Relaxed structures from a DFT study of Hf on Si's site next to P on Si's site in Si3N4 (P63/m)

They can include metastable forms, forms that only their symmetry keeps from distorting, and reference structures, such as a clean host or a free molecule. Many lattices were held, and may come from another functional. Learned potentials proposed many of the starting structures, and made any amorphous part.

A supercell with the defect (1 Hf, 48 N, 1 P and 34 Si atoms, charge -3), relaxed in r2SCAN:
84
Lattice="3.8027 -6.5865 -5.8122 3.8027 6.5865 -5.8122 7.6055 0 5.8122" pbc="T T T"
N 9.768 -0.156 -9.424
N 6.581 2.214 -9.416
P 8.421 -0.462 -8.204
Si 5.326 -1.547 -8.025
Si 7.409 2.691 -7.985
N 6.111 -2.016 -6.558
Si 7.627 -2.787 -6.523
N 10.827 0.265 -6.496
Si 5.201 1.141 -6.549
Si 9.963 1.689 -6.53
N 6.599 2.182 -6.533
Hf 10.113 -1.543 -6.431
N 8.482 -2.238 -5.193
N 5.169 -4.562 -5.093
Si 3.537 -3.93 -5.109
N 11.53 -2.292 -5.118
Si 5.357 -1.539 -5.08
Si 13.022 -1.528 -5.077
N 5.235 0.193 -5.091
N 9.006 2.022 -5.103
Si 7.421 2.687 -5.078
N 4.805 4.343 -5.061
N 3.777 -2.204 -5.045
N 12.998 0.194 -5.032
N 7.577 4.421 -5.045
Si 6.154 5.422 -4.993
Si 7.833 -2.623 -3.687
Si 9.86 1.449 -3.659
N 3.794 2.136 -3.657
N 11.441 2.219 -3.667
Si 6.032 -5.012 -3.634
N 7.625 -4.377 -3.628
N 10.395 -4.403 -3.644
N 13.775 -2.099 -3.624
N 6.204 -1.971 -3.632
N 2.436 -0.227 -3.584
N 10.11 -0.158 -3.61
Si 5.207 1.149 -3.644
Si 12.801 1.139 -3.632
N 6.607 2.164 -3.634
Si 3.957 3.843 -3.637
N 10.033 4.621 -3.646
Si 10.053 -1.098 -2.284
N 5.229 -4.506 -2.174
N 11.37 -2.226 -2.182
N 8.596 -2.039 -2.24
Si 5.39 -1.503 -2.179
N 5.225 0.219 -2.187
N 12.821 0.19 -2.17
N 9.004 1.94 -2.181
Si 7.455 2.682 -2.186
N 4.709 4.304 -2.156
Si 9.189 5.073 -2.182
Si 11.137 -3.935 -2.142
N 3.805 -2.18 -2.132
Si 2.409 -1.175 -2.144
N 7.657 4.35 -2.122
Si 7.855 -2.467 -0.753
Si 9.837 1.468 -0.752
N 3.728 2.099 -0.775
Si 8.684 -5.533 -0.707
N 10.326 -4.428 -0.715
N 7.677 -4.106 -0.735
N 6.222 -1.865 -0.717
N 2.325 -0.255 -0.679
N 10.058 -0.233 -0.721
Si 5.174 1.16 -0.728
Si 2.13 1.456 -0.721
N 6.568 2.21 -0.726
N 11.423 2.179 -0.735
Si 11.614 3.897 -0.732
N 10.078 4.635 -0.733
N 8.601 -2.033 0.745
Si 5.371 -1.494 0.745
Si 10.048 -1.13 0.74
N 5.187 0.229 0.73
N 8.983 1.837 0.721
Si 7.454 2.648 0.747
Si 7.814 -2.663 2.157
Si 5.205 1.165 2.199
Si 9.803 1.476 2.193
N 8.626 -2.192 3.628
N 5.334 0.211 3.596
N 8.933 1.916 3.63

A supercell with the defect (1 Hf, 48 N, 1 P and 34 Si atoms, charge -3), relaxed in HSE06:
84
Lattice="3.8027 -6.5865 -5.8122 3.8027 6.5865 -5.8122 7.6055 0 5.8122" pbc="T T T"
N 9.752 -0.155 -9.426
N 6.581 2.212 -9.418
P 8.424 -0.462 -8.2
Si 5.328 -1.546 -8.025
Si 7.407 2.689 -7.986
N 6.114 -2.013 -6.559
Si 7.629 -2.786 -6.527
N 10.826 0.264 -6.492
Si 5.2 1.141 -6.547
Si 9.962 1.689 -6.528
N 6.598 2.182 -6.532
Hf 10.118 -1.541 -6.431
N 8.484 -2.239 -5.196
N 5.169 -4.559 -5.094
Si 3.536 -3.93 -5.111
N 11.53 -2.293 -5.121
Si 5.357 -1.541 -5.081
Si 13.023 -1.528 -5.079
N 5.233 0.192 -5.09
N 9.005 2.025 -5.1
Si 7.42 2.69 -5.077
N 4.803 4.344 -5.061
N 3.777 -2.205 -5.044
N 12.996 0.194 -5.033
N 7.575 4.423 -5.042
Si 6.151 5.424 -4.993
Si 7.834 -2.626 -3.689
Si 9.862 1.454 -3.657
N 3.795 2.135 -3.657
N 11.442 2.222 -3.668
Si 6.028 -5.012 -3.634
N 7.624 -4.379 -3.63
N 10.397 -4.405 -3.645
N 13.777 -2.097 -3.626
N 6.206 -1.972 -3.633
N 2.434 -0.226 -3.584
N 10.115 -0.152 -3.603
Si 5.206 1.147 -3.643
Si 12.798 1.138 -3.632
N 6.607 2.165 -3.633
Si 3.957 3.841 -3.638
N 10.033 4.621 -3.646
Si 10.055 -1.096 -2.281
N 5.226 -4.51 -2.173
N 11.372 -2.225 -2.181
N 8.598 -2.041 -2.242
Si 5.391 -1.506 -2.179
N 5.225 0.217 -2.186
N 12.82 0.19 -2.169
N 9.005 1.944 -2.18
Si 7.455 2.681 -2.185
N 4.707 4.311 -2.159
Si 9.189 5.072 -2.181
Si 11.137 -3.934 -2.142
N 3.804 -2.181 -2.132
Si 2.41 -1.175 -2.144
N 7.657 4.349 -2.117
Si 7.856 -2.47 -0.755
Si 9.839 1.47 -0.752
N 3.729 2.099 -0.778
Si 8.682 -5.536 -0.707
N 10.326 -4.429 -0.717
N 7.677 -4.11 -0.736
N 6.222 -1.869 -0.717
N 2.324 -0.254 -0.679
N 10.055 -0.232 -0.72
Si 5.173 1.159 -0.728
Si 2.131 1.458 -0.721
N 6.568 2.208 -0.727
N 11.424 2.179 -0.735
Si 11.615 3.896 -0.732
N 10.078 4.634 -0.734
N 8.602 -2.035 0.744
Si 5.37 -1.496 0.744
Si 10.049 -1.129 0.74
N 5.188 0.228 0.73
N 8.986 1.839 0.721
Si 7.455 2.647 0.745
Si 7.815 -2.662 2.156
Si 5.205 1.165 2.199
Si 9.804 1.477 2.193
N 8.626 -2.191 3.629
N 5.33 0.21 3.595
N 8.935 1.919 3.63

A supercell with the defect (1 Hf, 48 N, 1 P and 34 Si atoms, charge -3), relaxed in PBEsol:
84
Lattice="3.8027 -6.5865 -5.8122 3.8027 6.5865 -5.8122 7.6055 0 5.8122" pbc="T T T"
N 9.764 -0.151 -9.407
N 6.562 2.214 -9.415
P 8.407 -0.443 -8.196
Si 5.334 -1.558 -8.025
Si 7.392 2.689 -7.984
N 6.121 -2.023 -6.558
Si 7.644 -2.787 -6.521
N 10.841 0.26 -6.506
Si 5.191 1.129 -6.546
Si 9.96 1.685 -6.534
N 6.585 2.178 -6.531
Hf 10.114 -1.543 -6.436
N 8.502 -2.23 -5.188
N 5.161 -4.551 -5.09
Si 3.521 -3.93 -5.106
N 11.516 -2.278 -5.11
Si 5.364 -1.556 -5.077
Si 13.024 -1.535 -5.079
N 5.23 0.179 -5.089
N 8.998 2.024 -5.107
Si 7.408 2.688 -5.079
N 4.816 4.348 -5.06
N 3.777 -2.207 -5.04
N 13.017 0.188 -5.037
N 7.576 4.42 -5.043
Si 6.162 5.435 -4.984
Si 7.85 -2.629 -3.684
Si 9.857 1.455 -3.667
N 3.796 2.142 -3.656
N 11.439 2.221 -3.669
Si 6.027 -5.004 -3.633
N 7.627 -4.379 -3.627
N 10.381 -4.396 -3.645
N 13.779 -2.117 -3.625
N 6.215 -1.987 -3.63
N 2.449 -0.21 -3.58
N 10.14 -0.158 -3.636
Si 5.196 1.138 -3.643
Si 12.785 1.126 -3.633
N 6.594 2.163 -3.634
Si 3.976 3.851 -3.631
N 10.037 4.608 -3.642
Si 10.068 -1.083 -2.289
N 5.217 -4.506 -2.173
N 11.371 -2.226 -2.176
N 8.609 -2.028 -2.241
Si 5.396 -1.52 -2.178
N 5.225 0.206 -2.185
N 12.821 0.178 -2.17
N 8.993 1.94 -2.19
Si 7.441 2.686 -2.189
Si 9.189 5.063 -2.18
Si 11.123 -3.932 -2.141
N 3.805 -2.183 -2.128
Si 2.42 -1.162 -2.14
N 4.732 4.316 -2.149
N 7.643 4.36 -2.13
Si 7.871 -2.462 -0.751
Si 9.831 1.481 -0.755
N 3.729 2.098 -0.779
Si 8.695 -5.533 -0.708
N 10.307 -4.43 -0.714
N 7.68 -4.106 -0.737
N 6.231 -1.874 -0.715
N 2.33 -0.245 -0.672
N 10.069 -0.222 -0.726
Si 5.169 1.149 -0.728
Si 2.124 1.468 -0.719
N 6.556 2.215 -0.727
N 11.422 2.179 -0.735
Si 11.626 3.896 -0.73
N 10.076 4.617 -0.733
N 8.61 -2.021 0.749
Si 5.375 -1.509 0.747
Si 10.061 -1.113 0.742
N 5.183 0.217 0.731
N 8.972 1.842 0.718
Si 7.44 2.656 0.745
Si 7.827 -2.662 2.158
Si 5.201 1.154 2.2
Si 9.799 1.497 2.194
N 8.636 -2.185 3.63
N 5.354 0.204 3.6
N 8.922 1.923 3.632

A supercell with the defect (1 Hf, 48 N, 1 P and 34 Si atoms, charge -3), relaxed in RPBE:
84
Lattice="3.8027 -6.5865 -5.8122 3.8027 6.5865 -5.8122 7.6055 0 5.8122" pbc="T T T"
N 6.173 -2.117 -9.436
N 9.775 -0.154 -9.402
N 6.565 2.214 -9.414
P 8.4 -0.439 -8.194
Si 5.331 -1.559 -8.026
Si 7.394 2.691 -7.983
N 6.117 -2.024 -6.558
Si 7.64 -2.787 -6.518
N 10.845 0.27 -6.508
Si 5.192 1.13 -6.547
Si 9.965 1.693 -6.534
N 6.587 2.175 -6.532
Hf 10.112 -1.531 -6.428
N 8.491 -2.218 -5.184
N 5.16 -4.556 -5.088
Si 3.524 -3.931 -5.106
N 11.521 -2.282 -5.103
Si 5.362 -1.554 -5.077
Si 13.027 -1.535 -5.079
N 5.236 0.181 -5.09
N 8.997 2.017 -5.109
Si 7.41 2.685 -5.079
N 4.814 4.349 -5.059
N 3.775 -2.207 -5.04
N 13.027 0.189 -5.037
N 7.575 4.419 -5.042
Si 6.16 5.433 -4.983
Si 7.843 -2.625 -3.682
N 10.127 -0.17 -3.654
Si 9.855 1.445 -3.67
N 3.796 2.141 -3.657
N 11.438 2.217 -3.67
Si 6.029 -5.007 -3.631
N 7.628 -4.378 -3.625
N 10.384 -4.399 -3.646
N 6.21 -1.983 -3.628
N 2.447 -0.212 -3.581
Si 5.2 1.139 -3.643
Si 12.789 1.127 -3.634
N 6.599 2.158 -3.634
Si 3.974 3.85 -3.629
N 10.037 4.609 -3.643
Si 10.065 -1.083 -2.296
N 5.22 -4.5 -2.173
N 11.368 -2.227 -2.178
N 8.6 -2.016 -2.242
Si 5.393 -1.516 -2.176
N 5.228 0.208 -2.185
N 12.82 0.178 -2.171
N 8.993 1.93 -2.192
Si 7.445 2.684 -2.189
Si 9.191 5.063 -2.18
Si 11.125 -3.935 -2.142
N 3.802 -2.181 -2.126
Si 2.415 -1.163 -2.14
N 4.732 4.308 -2.148
N 7.646 4.359 -2.134
Si 7.867 -2.453 -0.752
Si 9.832 1.478 -0.756
N 3.729 2.097 -0.774
Si 8.701 -5.528 -0.708
N 10.312 -4.433 -0.714
N 7.686 -4.098 -0.736
N 6.229 -1.868 -0.714
N 2.322 -0.247 -0.671
N 10.07 -0.224 -0.73
Si 5.171 1.149 -0.727
Si 2.123 1.465 -0.718
N 6.56 2.207 -0.727
N 11.422 2.179 -0.735
Si 11.626 3.897 -0.729
N 10.08 4.621 -0.732
N 8.604 -2.011 0.749
Si 5.374 -1.507 0.748
Si 10.059 -1.114 0.74
N 5.184 0.218 0.733
N 8.97 1.832 0.717
Si 7.444 2.652 0.745
Si 7.824 -2.663 2.157
Si 5.203 1.155 2.201
Si 9.8 1.493 2.193
N 8.632 -2.185 3.629
N 5.364 0.204 3.6
N 8.921 1.917 3.632
